Relaxed point defects in InGa3N4 (Cm)

Each is one defect in a periodic cell, named by the atoms that it adds and removes. Nearby atoms may have rearranged, and its site needn't be the most stable one. Unless it was free, the lattice is the bulk crystal's, which may come from another functional.

One N vacancy (Ga27In9N35, charge +3), relaxed in r2SCAN:
71
Lattice="0 -9.7983 0 9.4129 0 5.0261 -8.6813 -4.8991 5.0246" pbc="T T T"
In 0.021 -6.499 0.029
In 0.02 -3.295 0.03
N 1.882 -6.521 1.008
N 1.883 -3.284 1.008
N -1.474 -9.797 1.532
N -1.515 -6.528 1.468
N -1.517 -3.269 1.468
Ga 4.149 -9.799 2.234
Ga 4.656 -6.526 2.521
Ga -1.342 -4.898 2.539
Ga 4.655 -3.273 2.521
Ga -1.336 -8.116 2.569
Ga -1.336 -1.681 2.568
Ga 1.344 -9.802 2.927
Ga 1.443 -6.523 2.925
Ga -4.587 -4.903 2.907
Ga 1.443 -3.282 2.926
Ga -4.635 -11.456 2.971
Ga -4.635 -8.148 2.972
N -5.62 -9.802 3.485
N 0.419 -8.151 3.472
N -5.62 -6.521 3.465
N 6.436 -6.531 3.482
N 0.424 -4.903 3.483
N -5.619 -3.285 3.465
N 6.436 -3.275 3.479
N 0.418 -1.654 3.473
N -2.862 -11.428 3.725
N -2.862 -8.167 3.726
N 3.191 -6.537 3.732
N -2.846 -4.899 3.727
N 3.191 -3.261 3.732
N 3.106 -9.799 3.758
In -2.645 -9.797 5.018
In 9.401 -9.797 5.03
In 3.388 -8.16 5.021
In -2.653 -6.527 5.007
In 3.399 -4.899 5.016
In -2.653 -3.268 5.006
In 3.386 -1.638 5.022
Ga -5.9 -13.02 5.422
Ga 0.217 -11.404 5.438
Ga 0.218 -8.2 5.438
Ga -5.9 -6.583 5.421
Ga -5.839 -9.802 5.488
Ga 6.226 -6.527 5.51
Ga 0.208 -4.903 5.468
Ga 6.225 -3.277 5.507
N -0.765 -9.802 6.015
Ga 6.154 -9.803 5.999
N 5.252 -8.156 6.047
N -0.759 -6.548 5.984
N -6.777 -4.903 6.036
N 5.27 -4.903 6.018
N -0.761 -3.259 5.984
N 5.251 -1.651 6.044
N -4.195 -13.037 6.453
N 1.861 -11.431 6.489
N -4.16 -9.799 6.491
N 1.862 -8.166 6.488
N -4.194 -6.56 6.453
N 1.865 -4.899 6.481
Ga 2.059 -6.524 7.524
Ga 2.059 -3.274 7.526
Ga 2.031 -9.798 7.554
Ga -0.996 -12.689 7.811
Ga -0.994 -6.912 7.812
Ga -1.216 -9.802 7.927
N 0.52 -9.796 8.746
N 0.557 -13.053 8.765
N 0.559 -6.541 8.764

One N vacancy (Ga27In9N35, charge -3), loosely relaxed in r2SCAN:
71
Lattice="0 -9.7983 0 9.4129 0 5.0261 -8.6813 -4.8991 5.0246" pbc="T T T"
N 1.888 -3.27 1.011
N -1.493 -9.797 1.424
N -1.576 -6.548 1.425
N -1.551 -3.232 1.399
Ga -1.394 -4.889 2.448
Ga -1.342 -11.43 2.505
Ga -1.342 -8.165 2.505
Ga 4.694 -9.802 2.559
Ga 4.642 -6.506 2.577
Ga 4.67 -3.304 2.596
Ga -4.609 -11.44 2.911
Ga 1.437 -9.8 2.921
Ga -4.565 -8.193 2.935
Ga 1.422 -6.515 2.912
Ga -4.633 -4.923 2.911
Ga 1.448 -3.301 2.932
N 0.35 -4.899 3.326
N -5.594 -13.059 3.502
N 0.422 -11.437 3.472
N -5.608 -9.812 3.492
N 6.476 -9.799 3.483
N 0.418 -8.168 3.467
N 6.439 -6.521 3.478
N 6.476 -3.251 3.474
N -5.493 -6.601 3.602
N -2.843 -11.408 3.7
N 3.186 -9.807 3.743
N -2.807 -8.175 3.734
N -2.857 -4.893 3.7
N 3.145 -6.481 3.761
N 3.176 -3.371 3.8
In -2.703 -13.054 4.999
In -2.644 -9.803 5.034
In 3.351 -8.14 5.032
In -2.638 -6.515 5.017
In 3.349 -1.678 5.02
In 2.974 -4.989 5.402
Ga 0.253 -4.793 5.382
Ga -5.842 -13.069 5.489
Ga 0.165 -11.415 5.484
Ga -5.856 -9.809 5.487
Ga 6.213 -9.8 5.474
Ga 0.188 -8.141 5.487
Ga -5.806 -6.555 5.531
Ga 6.136 -6.51 5.472
Ga 6.153 -3.273 5.464
N -0.847 -13.019 5.996
N -6.81 -11.444 6.014
N 5.24 -11.416 6.016
N -0.782 -9.774 6.035
N 5.249 -8.184 6.028
N -0.738 -6.472 5.991
N -6.785 -4.915 6.033
N 5.188 -4.881 6.006
N -4.177 -13.06 6.532
N 1.834 -11.379 6.484
N -4.174 -9.798 6.491
N 1.838 -8.266 6.495
N -4.133 -6.554 6.551
Ga 2.039 -3.299 7.435
Ga 2.231 -6.551 7.452
Ga 2.024 -9.817 7.577
Ga -1.232 -13.05 7.916
Ga -1.165 -6.515 7.908
Ga -1.214 -9.792 7.954
N 0.546 -13.071 8.685
N 0.636 -6.513 8.655
N 0.527 -9.799 8.788
In 0.723 -11.463 10.039
In 0.758 -8.122 10.02
In 0.78 -4.898 9.991

One N vacancy (Ga27In9N35, charge +1), loosely relaxed in r2SCAN:
71
Lattice="0 -9.7983 0 9.4129 0 5.0261 -8.6813 -4.8991 5.0246" pbc="T T T"
N 1.877 -6.536 1.009
N 1.878 -3.269 1.01
N 1.885 -9.8 1.055
N -1.496 -9.799 1.469
N -1.532 -6.531 1.46
N -1.535 -3.268 1.458
Ga -1.389 -11.448 2.524
Ga -1.387 -8.15 2.524
Ga 4.685 -6.527 2.549
Ga -1.359 -4.899 2.53
Ga 4.686 -3.272 2.547
Ga -4.63 -11.433 2.902
Ga 1.201 -9.802 2.852
Ga -4.629 -8.171 2.902
Ga 1.436 -6.527 2.921
Ga -4.602 -4.903 2.921
Ga 1.437 -3.279 2.923
N -5.614 -13.074 3.494
N 0.404 -11.449 3.491
N -5.624 -9.802 3.483
N 6.496 -9.801 3.5
N 0.407 -8.154 3.492
N -5.613 -6.53 3.495
N 6.453 -6.535 3.481
N 0.423 -4.903 3.482
N 6.453 -3.271 3.48
N -2.875 -11.435 3.733
N -2.872 -8.167 3.73
N -2.851 -4.9 3.74
N 3.184 -6.586 3.753
N 3.187 -3.213 3.755
In 3.377 -11.259 4.905
In 3.377 -8.333 4.911
In -2.653 -13.063 5.023
In -8.68 -11.424 5.023
In -2.656 -9.8 5.024
In -8.679 -8.171 5.024
In -2.649 -6.537 5.022
In 3.381 -4.9 5.023
Ga -5.859 -13.059 5.49
Ga 0.177 -11.435 5.503
Ga -5.857 -9.802 5.48
Ga 6.221 -9.801 5.509
Ga 0.179 -8.169 5.505
Ga -5.858 -6.543 5.49
Ga 6.187 -6.537 5.48
Ga 0.178 -4.904 5.489
Ga 6.185 -3.267 5.478
N 5.233 -11.423 6.004
N -0.778 -9.802 6.025
N 5.236 -8.178 6.005
N -0.776 -6.539 6.03
N 5.251 -4.902 6.029
N -0.777 -3.268 6.028
N 1.89 -11.419 6.445
N 1.889 -8.177 6.45
N -4.185 -13.085 6.531
N -4.18 -9.799 6.504
N -4.181 -6.514 6.527
N 1.859 -4.9 6.484
Ga 2.054 -13.055 7.526
Ga 2.03 -9.798 7.548
Ga 2.054 -6.542 7.528
Ga -3.873 -4.901 7.533
Ga -1.198 -13.046 7.946
Ga -1.221 -9.802 7.947
Ga -1.197 -6.557 7.949
N 0.557 -13.049 8.738
N 0.533 -9.798 8.747
N 0.557 -6.543 8.744
In 0.74 -4.896 10.012

One N vacancy (Ga27In9N35, charge -1, atomic moments summing to 1.3 μB), loosely relaxed in r2SCAN:
71
Lattice="0 -9.7983 0 9.4129 0 5.0261 -8.6813 -4.8991 5.0246" pbc="T T T"
N 1.884 -6.542 1.01
N 1.88 -3.275 1.007
N 1.881 -9.806 1.075
N -1.537 -6.526 1.448
N -1.545 -3.269 1.445
N -1.522 -9.8 1.466
Ga -1.394 -11.445 2.521
Ga -1.386 -8.156 2.516
Ga 4.682 -6.548 2.545
Ga -1.358 -4.896 2.521
Ga 4.681 -3.269 2.535
Ga 4.774 -0.034 2.606
Ga -4.633 -11.432 2.891
Ga -4.629 -8.167 2.896
Ga 1.421 -6.541 2.922
Ga -4.599 -4.902 2.919
Ga 1.422 -3.269 2.92
Ga 1.34 -9.811 2.995
N -5.61 -13.074 3.495
N -5.63 -9.801 3.478
N 0.357 -8.132 3.48
N -5.611 -6.526 3.493
N 6.457 -6.536 3.477
N 0.422 -4.905 3.478
N 6.455 -3.271 3.472
N 0.351 -1.686 3.48
N -2.887 -11.438 3.733
N -2.877 -8.168 3.721
N -2.846 -4.896 3.734
N 3.179 -3.208 3.748
N 3.177 -6.59 3.753
In 3.374 -11.195 4.837
In 3.359 -8.355 4.901
In -8.662 -14.692 5.027
In -2.66 -13.066 5.037
In -8.672 -11.42 5.024
In -2.656 -9.797 5.018
In -8.676 -8.168 5.021
In -2.652 -6.538 5.021
In 3.373 -4.895 5.013
Ga -5.856 -13.084 5.507
Ga 0.182 -11.441 5.483
Ga -5.855 -9.806 5.48
Ga 6.214 -9.799 5.487
Ga 0.179 -8.161 5.486
Ga -5.856 -6.531 5.501
Ga 6.183 -6.538 5.475
Ga 0.177 -4.901 5.486
Ga 6.176 -3.26 5.469
N -0.776 -9.803 6.02
N 5.237 -8.167 6.006
N -0.774 -6.532 6.028
N 5.245 -4.901 6.022
N -0.776 -3.269 6.031
N 5.227 -1.628 6.001
N 1.896 -11.423 6.436
N -4.177 -13.106 6.54
N -4.179 -9.811 6.506
N 1.873 -8.153 6.466
N -4.17 -6.528 6.508
N 1.859 -4.893 6.485
Ga 2.059 -13.047 7.527
Ga 2.028 -9.794 7.524
Ga 2.051 -6.531 7.541
Ga -1.18 -13.056 7.95
Ga -1.221 -9.802 7.939
Ga -1.184 -6.548 7.948
N -2.121 -4.9 8.521
N 0.536 -9.797 8.739
N 0.574 -13.049 8.75
N 0.562 -6.533 8.759

One N vacancy (Ga27In9N35, charge +2, atomic moments summing to 0.5 μB), loosely relaxed in r2SCAN:
71
Lattice="0 -9.7983 0 9.4129 0 5.0261 -8.6813 -4.8991 5.0246" pbc="T T T"
In -0.001 -9.796 0.004
In 0.01 -6.51 0.014
In 0.01 -3.285 0.016
N 1.878 -6.526 1.003
N 1.879 -3.278 1.003
N -1.485 -9.798 1.515
N -1.52 -6.529 1.465
N -1.52 -3.268 1.467
Ga 4.294 -9.797 2.306
Ga 4.667 -6.523 2.528
Ga -1.347 -4.899 2.534
Ga 4.668 -3.275 2.529
Ga -1.344 -8.13 2.557
Ga -1.344 -1.666 2.558
Ga 1.369 -9.802 2.923
Ga 1.436 -6.53 2.921
Ga -4.594 -4.902 2.91
Ga 1.437 -3.277 2.922
Ga -4.617 -11.442 2.953
Ga -4.618 -8.16 2.955
N -5.618 -13.074 3.464
N 0.417 -11.447 3.479
N -5.616 -9.802 3.485
N 0.419 -8.158 3.478
N -5.619 -6.528 3.466
N 6.442 -6.532 3.48
N 0.421 -4.904 3.477
N 6.443 -3.273 3.48
N -2.856 -11.43 3.732
N -2.857 -8.163 3.732
N 3.187 -6.537 3.728
N -2.85 -4.899 3.728
N 3.187 -3.263 3.728
N 3.131 -9.8 3.753
In -2.643 -9.796 5.02
In 3.388 -8.157 5.022
In -2.642 -6.527 5.01
In 3.392 -4.9 5.015
In -2.641 -3.269 5.009
In 3.386 -1.642 5.023
Ga -5.891 -13.035 5.435
Ga -5.891 -6.567 5.435
Ga 0.203 -11.415 5.464
Ga -5.846 -9.802 5.487
Ga 0.205 -8.19 5.463
Ga 6.219 -6.526 5.497
Ga 0.2 -4.903 5.468
Ga 6.22 -3.277 5.497
Ga 6.184 -9.8 5.801
N -0.766 -9.802 6.017
N 5.254 -8.156 6.041
N -0.759 -6.543 5.999
N -6.786 -4.903 6.032
N 5.263 -4.902 6.02
N -0.761 -3.266 6
N 5.255 -1.648 6.037
N -4.188 -13.036 6.456
N 1.865 -11.43 6.489
N -4.163 -9.798 6.49
N 1.866 -8.168 6.488
N -4.188 -6.56 6.458
N 1.864 -4.899 6.481
Ga 2.046 -6.528 7.531
Ga 2.046 -3.271 7.532
Ga 2.034 -9.799 7.557
Ga -1.096 -12.873 7.875
Ga -1.206 -9.802 7.926
Ga -1.092 -6.735 7.872
N 0.528 -9.797 8.749
N 0.556 -13.057 8.764
N 0.556 -6.537 8.764

One N vacancy (Ga27In9N35, charge -2, atomic moments summing to 0.7 μB), loosely relaxed in r2SCAN:
71
Lattice="0 -9.7983 0 9.4129 0 5.0261 -8.6813 -4.8991 5.0246" pbc="T T T"
N -1.501 -9.797 1.434
N -1.576 -6.55 1.413
N -1.573 -3.24 1.403
Ga -1.402 -4.896 2.441
Ga -1.346 -11.432 2.508
Ga -1.349 -8.161 2.506
Ga 4.693 -9.801 2.555
Ga 4.654 -6.501 2.582
Ga 4.66 -3.299 2.584
Ga -4.581 -11.422 2.925
Ga 1.432 -9.801 2.918
Ga -4.577 -8.182 2.922
Ga 1.43 -6.517 2.911
Ga -4.622 -4.903 2.913
Ga 1.436 -3.289 2.912
N 0.348 -4.901 3.303
N -5.546 -13.037 3.539
N 0.42 -11.439 3.469
N -5.603 -9.803 3.489
N 6.473 -9.802 3.481
N 0.418 -8.166 3.467
N 6.455 -6.535 3.47
N 6.459 -3.264 3.473
N -5.533 -6.572 3.553
N -2.824 -11.413 3.725
N 3.181 -9.799 3.738
N -2.824 -8.174 3.727
N -2.855 -4.897 3.703
N 3.154 -6.463 3.78
N 3.16 -3.335 3.784
In -2.636 -9.794 5.038
In 3.36 -8.14 5.02
In -2.656 -6.524 5.014
In -2.671 -3.267 5.011
In 3.361 -1.657 5.022
Ga 0.23 -4.893 5.336
In 2.959 -4.909 5.341
Ga -5.824 -13.06 5.509
Ga 0.183 -11.444 5.485
Ga -5.854 -9.803 5.484
Ga 6.214 -9.801 5.474
Ga 0.187 -8.157 5.482
Ga -5.823 -6.542 5.514
Ga 6.136 -6.518 5.463
Ga 6.135 -3.282 5.464
N -6.802 -11.44 6.018
N 5.244 -11.417 6.025
N -0.765 -9.8 6.033
N -6.799 -8.162 6.019
N 5.246 -8.185 6.021
N -0.765 -6.513 5.995
N -6.786 -4.903 6.03
N 5.148 -4.9 6.002
N -0.783 -3.286 5.99
N -4.155 -13.053 6.537
N 1.852 -11.4 6.499
N -4.174 -9.797 6.491
N 1.852 -8.213 6.498
N -4.152 -6.55 6.536
Ga 2.151 -6.532 7.518
Ga 2.124 -3.288 7.516
Ga 2.034 -9.804 7.574
Ga -1.206 -13.067 7.913
Ga -1.195 -6.528 7.914
Ga -1.212 -9.8 7.952
N 0.572 -13.074 8.689
N 0.589 -6.514 8.688
N 0.534 -9.797 8.777
In 0.731 -11.457 10.037
In 0.737 -8.136 10.033
In 0.769 -4.892 10.01

One Ga vacancy (Ga26In9N36, charge -3), loosely relaxed in r2SCAN:
71
Lattice="0 -9.7983 0 9.4129 0 5.0261 -8.6813 -4.8991 5.0246" pbc="T T T"
In 0.007 -6.523 0.031
In 0.007 -3.272 0.029
N -1.568 -6.553 1.44
N -1.568 -3.243 1.439
N -1.523 -9.798 1.459
Ga -1.36 -11.434 2.529
Ga 4.694 -9.799 2.531
Ga -1.359 -8.161 2.529
Ga 4.683 -6.536 2.53
Ga -1.346 -4.897 2.502
Ga 4.682 -3.262 2.529
Ga -4.597 -11.438 2.931
Ga 1.426 -9.802 2.908
Ga -4.596 -8.165 2.932
Ga 1.408 -6.51 2.882
Ga -4.647 -4.903 2.888
Ga 1.407 -3.295 2.882
N 0.444 -4.903 3.105
N -5.592 -13.048 3.493
N 0.421 -11.431 3.46
N -5.609 -9.802 3.474
N 6.449 -9.802 3.5
N 0.421 -8.172 3.46
N -5.593 -6.557 3.491
N 6.423 -6.52 3.508
N 6.422 -3.287 3.509
N -2.849 -11.427 3.735
N 3.18 -9.798 3.729
N -2.849 -8.166 3.735
N 3.168 -6.536 3.708
N -2.873 -4.896 3.691
N 3.167 -3.262 3.707
In -2.607 -9.795 5.033
In 3.365 -8.153 5.02
In -2.561 -6.493 5.025
In 3.241 -4.899 5.031
In -2.562 -3.297 5.026
In 3.364 -1.645 5.02
Ga -5.816 -13.075 5.464
Ga 0.161 -11.465 5.503
Ga -5.848 -9.802 5.476
Ga 6.204 -9.803 5.48
Ga 0.161 -8.139 5.503
Ga -5.815 -6.528 5.462
Ga 6.169 -6.524 5.477
Ga 6.167 -3.282 5.477
N -6.764 -11.462 5.979
N 5.238 -11.427 6.028
N -0.748 -9.803 6.035
N 5.24 -8.178 6.029
N -6.764 -8.141 5.979
N -6.791 -4.903 6.014
N 5.214 -4.904 5.998
N -0.836 -12.921 6.097
N -0.84 -6.688 6.099
N -4.156 -13.073 6.486
N 1.867 -11.423 6.5
N -4.164 -9.798 6.481
N 1.868 -8.172 6.5
N -4.155 -6.524 6.485
N 2.008 -4.897 6.638
Ga 2.008 -13.081 7.553
Ga 2.025 -9.798 7.558
Ga 2.007 -6.512 7.551
Ga -1.213 -13.054 7.92
Ga -1.229 -9.802 7.944
Ga -1.215 -6.55 7.922
N 0.525 -13.042 8.788
N 0.529 -9.798 8.769
N 0.524 -6.552 8.786
In 0.741 -4.898 10.034

One Ga vacancy (Ga26In9N36, charge -2, atomic moments summing to 0.7 μB), loosely relaxed in r2SCAN:
71
Lattice="0 -9.7983 0 9.4129 0 5.0261 -8.6813 -4.8991 5.0246" pbc="T T T"
In 0.006 -6.518 0.032
In 0.004 -3.276 0.031
N -1.572 -6.547 1.439
N -1.571 -3.248 1.439
N -1.524 -9.797 1.462
Ga -1.361 -11.435 2.526
Ga 4.693 -9.797 2.526
Ga -1.362 -8.159 2.524
Ga 4.679 -6.533 2.526
Ga -1.337 -4.897 2.498
Ga 4.677 -3.264 2.526
Ga -4.597 -11.438 2.928
Ga 1.429 -9.801 2.903
Ga -4.599 -8.166 2.925
Ga 1.408 -6.512 2.88
Ga -4.631 -4.903 2.894
Ga 1.407 -3.293 2.88
N 0.444 -4.903 3.135
N -5.598 -13.056 3.481
N 0.421 -11.43 3.46
N -5.607 -9.802 3.474
N 6.45 -9.803 3.497
N 0.419 -8.172 3.46
N -5.602 -6.548 3.479
N 6.424 -6.519 3.502
N 6.423 -3.288 3.503
N -2.848 -11.436 3.739
N 3.182 -9.798 3.723
N -2.851 -8.164 3.733
N 3.167 -6.538 3.707
N -2.86 -4.899 3.694
N 3.165 -3.258 3.708
In -2.623 -9.797 5.027
In 3.375 -8.156 5.014
In -2.572 -6.498 5.018
In -8.668 -4.897 5.02
In 3.238 -4.897 5.015
In -2.563 -3.303 5.019
In 3.375 -1.641 5.015
Ga -5.817 -13.073 5.463
Ga 0.187 -11.446 5.484
Ga -5.85 -9.801 5.476
Ga 6.205 -9.801 5.485
Ga 0.184 -8.159 5.483
Ga -5.819 -6.528 5.462
Ga 6.165 -6.523 5.477
Ga 6.164 -3.281 5.479
N -6.765 -11.461 5.979
N 5.242 -11.426 6.029
N -0.76 -9.804 6.03
N 5.243 -8.176 6.026
N -6.767 -8.141 5.979
N -6.785 -4.901 6.013
N 5.194 -4.902 5.999
N -0.83 -12.894 6.115
N -0.845 -6.721 6.114
N -4.145 -13.07 6.477
N 1.872 -11.42 6.495
N -4.167 -9.798 6.481
N 1.87 -8.174 6.493
N -4.15 -6.526 6.48
N 1.984 -4.895 6.641
Ga 2.006 -13.059 7.567
Ga 2.03 -9.797 7.56
Ga 2.002 -6.535 7.564
Ga -1.227 -9.802 7.945
Ga -1.216 -13.054 7.957
Ga -1.219 -6.551 7.956
N 0.526 -13.044 8.794
N 0.53 -9.798 8.762
N 0.524 -6.549 8.792

One In vacancy (Ga27In8N36, charge -3), loosely relaxed in r2SCAN:
71
Lattice="0 -9.7983 0 9.4129 0 5.0261 -8.6813 -4.8991 5.0246" pbc="T T T"
N -1.515 -9.797 1.484
N -1.526 -6.529 1.471
N -1.526 -3.267 1.471
Ga -1.353 -11.382 2.483
Ga 4.651 -9.797 2.52
Ga -1.352 -8.211 2.483
Ga 4.685 -6.54 2.523
Ga -1.349 -4.898 2.511
Ga 4.684 -3.257 2.522
Ga 1.393 -9.8 2.815
Ga -4.603 -11.439 2.906
Ga -4.603 -8.161 2.906
Ga 1.425 -6.545 2.903
Ga -4.614 -4.902 2.915
Ga 1.426 -3.257 2.902
N -5.61 -13.066 3.461
N 0.414 -11.439 3.479
N -5.613 -9.8 3.473
N 6.41 -9.801 3.456
N 0.413 -8.161 3.481
N -5.611 -6.536 3.46
N 6.449 -6.534 3.477
N 0.423 -4.901 3.468
N 6.448 -3.271 3.477
N -2.857 -11.44 3.736
N 3.152 -9.796 3.724
N -2.857 -8.155 3.735
N 3.182 -6.534 3.726
N -2.852 -4.897 3.721
N 3.182 -3.26 3.726
In 3.385 -11.414 5.023
In -2.645 -9.796 5.01
In 3.382 -8.177 5.024
In -2.653 -6.528 5.023
In 3.392 -4.896 5.015
In -2.654 -3.267 5.024
Ga -5.914 -13.122 5.475
Ga 0.187 -11.439 5.477
Ga -5.877 -9.802 5.477
Ga 6.318 -9.799 5.477
Ga 0.185 -8.159 5.479
Ga -5.913 -6.481 5.475
Ga 6.218 -6.54 5.48
Ga 0.184 -4.901 5.474
Ga 6.218 -3.263 5.48
N -6.804 -11.434 6.021
N -0.77 -9.8 6.031
N -6.804 -8.169 6.02
N 5.262 -8.168 6.013
N -0.777 -6.528 6.007
N -6.786 -4.903 6.017
N 5.263 -4.902 6.021
N -0.775 -3.274 6.007
N 5.264 -1.634 6.014
N -4.18 -13.056 6.478
N 1.863 -11.428 6.49
N -4.177 -9.798 6.483
N 1.861 -8.16 6.492
N -4.179 -6.54 6.478
N 1.871 -4.896 6.454
Ga 1.978 -13.098 7.605
Ga 2.003 -9.795 7.577
Ga 1.975 -6.49 7.609
Ga -1.163 -13.105 7.976
Ga -1.193 -9.801 7.969
Ga -1.167 -6.495 7.976
N 0.526 -13.138 8.76
N 0.539 -9.797 8.821
N 0.521 -6.454 8.763
In 0.724 -11.561 10.03
In 0.725 -8.031 10.029

One In vacancy (Ga27In8N36, charge -2, atomic moments summing to 0.7 μB), loosely relaxed in r2SCAN:
71
Lattice="0 -9.7983 0 9.4129 0 5.0261 -8.6813 -4.8991 5.0246" pbc="T T T"
In -0.002 -6.651 0.01
N -1.506 -9.792 1.464
N -1.525 -6.534 1.472
N -1.523 -3.26 1.468
Ga -1.352 -11.375 2.485
Ga 4.635 -9.799 2.521
Ga -1.352 -8.216 2.49
Ga 4.685 -6.543 2.522
Ga -1.344 -4.895 2.511
Ga 4.682 -3.253 2.522
Ga 1.387 -9.798 2.815
Ga -4.597 -11.436 2.912
Ga -4.601 -8.165 2.91
Ga 1.428 -6.547 2.909
Ga -4.6 -4.902 2.914
Ga 1.427 -3.253 2.905
N -5.605 -13.068 3.464
N 0.412 -11.437 3.483
N -5.613 -9.801 3.479
N 6.4 -9.807 3.464
N 0.412 -8.161 3.485
N -5.607 -6.533 3.462
N 6.464 -6.543 3.479
N 0.427 -4.9 3.467
N 6.457 -3.266 3.477
N -2.851 -11.435 3.736
N 3.141 -9.799 3.73
N -2.856 -8.158 3.735
N 3.186 -6.541 3.727
N -2.843 -4.896 3.719
N 3.183 -3.255 3.728
In 3.377 -11.414 5.03
In -2.648 -9.795 5.016
In 3.377 -8.181 5.029
In -2.656 -6.528 5.018
In 3.405 -4.898 5.002
In -2.652 -3.266 5.019
Ga -5.904 -13.122 5.479
Ga 0.179 -11.437 5.476
Ga -5.873 -9.798 5.482
Ga 6.301 -9.801 5.491
Ga 0.179 -8.162 5.478
Ga -5.908 -6.474 5.477
Ga 6.216 -6.544 5.486
Ga 0.184 -4.904 5.467
Ga 6.217 -3.26 5.484
N -6.802 -11.436 6.021
N -0.77 -9.801 6.036
N -6.805 -8.161 6.018
N 5.256 -8.169 6.017
N -0.777 -6.527 6.012
N -6.8 -4.896 6.006
N 5.268 -4.902 6.018
N -0.772 -3.277 6.017
N 5.257 -1.635 6.018
N 1.877 -4.902 6.443
N -4.175 -13.058 6.479
N 1.848 -11.44 6.514
N -4.176 -9.798 6.492
N 1.851 -8.161 6.509
N -4.178 -6.536 6.478
Ga 2.014 -9.796 7.584
Ga 2.014 -6.486 7.582
Ga 2.03 -3.318 7.573
Ga -1.224 -13.125 7.952
Ga -1.199 -9.801 7.965
Ga -1.207 -6.491 7.955
N 0.52 -13.126 8.719
N 0.519 -6.443 8.728
N 0.54 -9.798 8.827
In 0.727 -8.023 10.047

One interstitial N atom (Ga27In9N37, charge +1, atomic moments summing to 1.5 μB), loosely relaxed in r2SCAN:
73
Lattice="0 -9.7983 0 9.4129 0 5.0261 -8.6813 -4.8991 5.0246" pbc="T T T"
In -0.005 -9.78 0.004
In 0.002 -6.514 0.033
In 0.009 -3.243 0.008
N 1.888 -6.505 1.028
N -1.609 -9.862 1.377
N -1.565 -6.509 1.449
N -1.522 -3.268 1.466
Ga -1.641 -8.209 2.331
Ga -1.378 -11.435 2.517
Ga 4.676 -9.772 2.516
Ga 4.725 -6.5 2.526
Ga -1.367 -4.888 2.538
Ga 4.685 -3.244 2.54
Ga 1.526 -10.032 2.796
Ga -4.595 -11.423 2.932
Ga -4.651 -8.155 2.911
Ga 1.596 -6.245 2.918
Ga -4.587 -4.874 2.945
Ga 1.43 -3.246 2.916
N 0.201 -8.562 3.056
N -5.612 -13.043 3.498
N -5.603 -9.8 3.497
N 6.417 -9.756 3.476
N -5.592 -6.51 3.479
N 6.461 -6.512 3.487
N 0.406 -4.827 3.498
N 6.447 -3.245 3.502
N 0.398 -1.661 3.477
N -2.843 -11.41 3.741
N 3.163 -9.773 3.722
N -2.896 -8.149 3.731
N 3.175 -3.235 3.729
N 3.273 -6.45 3.765
N -2.839 -4.88 3.755
N 0.637 -7.704 3.928
In -2.637 -13.041 5.038
In 3.37 -11.407 5.036
In -2.624 -9.771 5.021
In 3.326 -8.127 5.018
In -2.627 -6.523 5.025
In 3.411 -4.823 5.077
Ga 6.131 -9.814 5.433
Ga -5.811 -6.553 5.449
Ga -5.845 -13.048 5.492
Ga 0.184 -11.396 5.5
Ga -5.821 -9.777 5.475
Ga 6.162 -6.502 5.462
Ga 0.178 -4.852 5.517
Ga 6.21 -3.251 5.499
Ga 0.169 -8.083 5.842
N -0.768 -13.019 6.048
N 5.229 -11.437 6.035
N -6.79 -8.158 6.026
N 5.233 -8.157 6.02
N -6.77 -4.929 5.955
N -0.764 -9.756 6.059
N -0.803 -6.452 6.111
N 5.269 -4.872 6.059
N -4.175 -13.033 6.498
N 1.856 -11.401 6.505
N -4.15 -9.771 6.49
N -4.161 -6.517 6.492
N 1.861 -4.869 6.509
N 1.916 -8.138 6.602
Ga 2.03 -13.033 7.577
Ga 2.05 -9.804 7.61
Ga 2.055 -6.472 7.611
Ga -1.214 -13.036 7.962
Ga -1.224 -9.786 7.989
Ga -1.256 -6.479 8.009
N 0.535 -13.038 8.779
N 0.534 -9.787 8.781
N 0.523 -6.513 8.766

One interstitial N atom (Ga27In9N37, charge +3), loosely relaxed in r2SCAN:
73
Lattice="0 -9.7983 0 9.4129 0 5.0261 -8.6813 -4.8991 5.0246" pbc="T T T"
In 0.032 -6.483 0.036
In 0.031 -3.302 0.034
N -1.457 -9.796 1.529
N -1.501 -6.524 1.473
N -1.501 -3.267 1.47
Ga 4.053 -9.795 2.191
Ga 4.668 -6.527 2.513
Ga -1.331 -4.894 2.545
Ga 4.67 -3.265 2.511
Ga -1.326 -8.111 2.57
Ga -1.326 -1.682 2.571
Ga 1.323 -9.797 2.925
Ga 1.464 -6.52 2.925
Ga -4.565 -4.899 2.91
Ga 1.466 -3.278 2.925
Ga -4.621 -11.46 2.986
Ga -4.624 -8.139 2.984
N -5.605 -9.8 3.483
N 0.425 -8.144 3.463
N -5.607 -6.518 3.461
N 6.464 -6.53 3.464
N 0.443 -4.899 3.481
N -5.606 -3.281 3.459
N 6.466 -3.27 3.462
N 0.426 -1.655 3.466
N -2.846 -11.431 3.734
N 3.06 -9.796 3.748
N 5.902 -9.845 3.74
N -2.849 -8.16 3.73
N 3.213 -6.537 3.738
N -2.829 -4.894 3.737
N 3.214 -3.253 3.737
In -8.67 -14.69 5.024
In -2.628 -9.794 5.018
In 3.408 -8.167 5.018
In -2.64 -6.523 5.018
In 3.417 -4.894 5.015
In -2.638 -3.267 5.022
In 3.411 -1.623 5.019
Ga -5.895 -12.998 5.402
Ga 0.237 -11.393 5.42
Ga 0.237 -8.204 5.42
Ga -5.895 -6.596 5.402
Ga -5.823 -9.799 5.484
Ga 6.249 -6.524 5.502
Ga 0.229 -4.899 5.462
Ga 6.249 -3.276 5.5
N -6.788 -11.41 6.032
N -0.746 -9.799 6.009
N -6.788 -8.187 6.029
N -0.73 -6.56 5.969
N -6.759 -4.898 6.031
N 5.291 -4.9 6.016
N -0.728 -3.237 5.971
N 5.265 -11.449 6.073
Ga 6.161 -9.798 6.065
N 5.264 -8.151 6.067
N -4.209 -13.037 6.438
N -4.208 -6.554 6.437
N 1.879 -11.426 6.479
N -4.146 -9.796 6.487
N 1.879 -8.165 6.481
N 1.885 -4.896 6.482
Ga 2.087 -6.524 7.518
Ga 2.087 -3.266 7.516
Ga 2.044 -9.796 7.553
Ga -0.931 -12.652 7.795
Ga -0.927 -6.95 7.791
Ga -1.21 -9.799 7.924
N -1.773 -4.883 8.229
N 0.53 -9.793 8.741
N 0.605 -13.031 8.77
N 0.601 -6.551 8.768
